Relaxed structures: Fm-3m BaO(100) on Fd-3m Si(100)

1 cell of BaO(100) on 1 of Si(100), with [01-1] along [011]; the film is strained by −1.6% and −1.6% in the plane and +1.3% along its normal. The learned potential PET-MAD placed the film on the substrate, for up to three pairs of terminations. DFT then relaxed up to 6 Å on each side of the interface, with the rest of the substrate held and the rest of the film rigid, and the same atoms of each slab alone.

The interface (7 Ba, 2 H, 7 O and 17 Si atoms), relaxed in r2SCAN+rVV10:
33
Lattice="3.8403 0 0 0 3.8403 0 0 0 56" pbc="T T F"
H 1.923 1.659 7.285
H 1.915 3.691 8.434
Si 1.92 2.223 8.658
Si 3.839 1.895 9.949
Si 0 3.818 11.306
Si 1.92 0.002 12.662
Si 1.92 1.92 14.016
Si 0 1.92 15.374
Si 0 0 16.732
Si 1.92 0 18.09
Si 1.92 1.92 19.447
Si 0 1.92 20.805
Si 0 0 22.163
Si 1.92 0 23.521
Si 1.92 1.92 24.878
Si 0.002 1.92 26.244
Si 3.827 3.84 27.609
Si 1.91 3.839 28.979
Si 2.518 1.918 30.218
O 2.048 1.918 31.912
Ba 0.272 3.838 31.952
Ba 2.168 1.916 34.725
O 0.25 3.836 34.752
O 2.166 1.916 37.495
Ba 0.246 3.836 37.495
Ba 2.166 1.916 40.29
O 0.246 3.836 40.29
O 2.166 1.916 43.084
Ba 0.246 3.836 43.084
Ba 2.169 1.919 45.892
O 0.242 0 45.953
O 2.164 1.909 48.505
Ba 0.247 3.834 48.662

The strained slab of Fm-3m BaO(100) alone (7 Ba and 7 O atoms), relaxed in r2SCAN+rVV10:
14
Lattice="3.8403 0 0 0 3.8403 0 0 0 30.24" pbc="T T F"
Ba 0.273 3.823 6.756
O 2.192 1.901 6.907
O 0.273 3.823 9.431
Ba 2.193 1.902 9.521
O 2.194 1.903 12.325
Ba 0.274 3.823 12.325
Ba 2.194 1.903 15.12
O 0.274 3.823 15.12
O 2.194 1.903 17.914
Ba 0.274 3.823 17.914
Ba 2.197 1.906 20.722
O 0.27 3.827 20.783
O 2.192 1.896 23.335
Ba 0.275 3.821 23.492
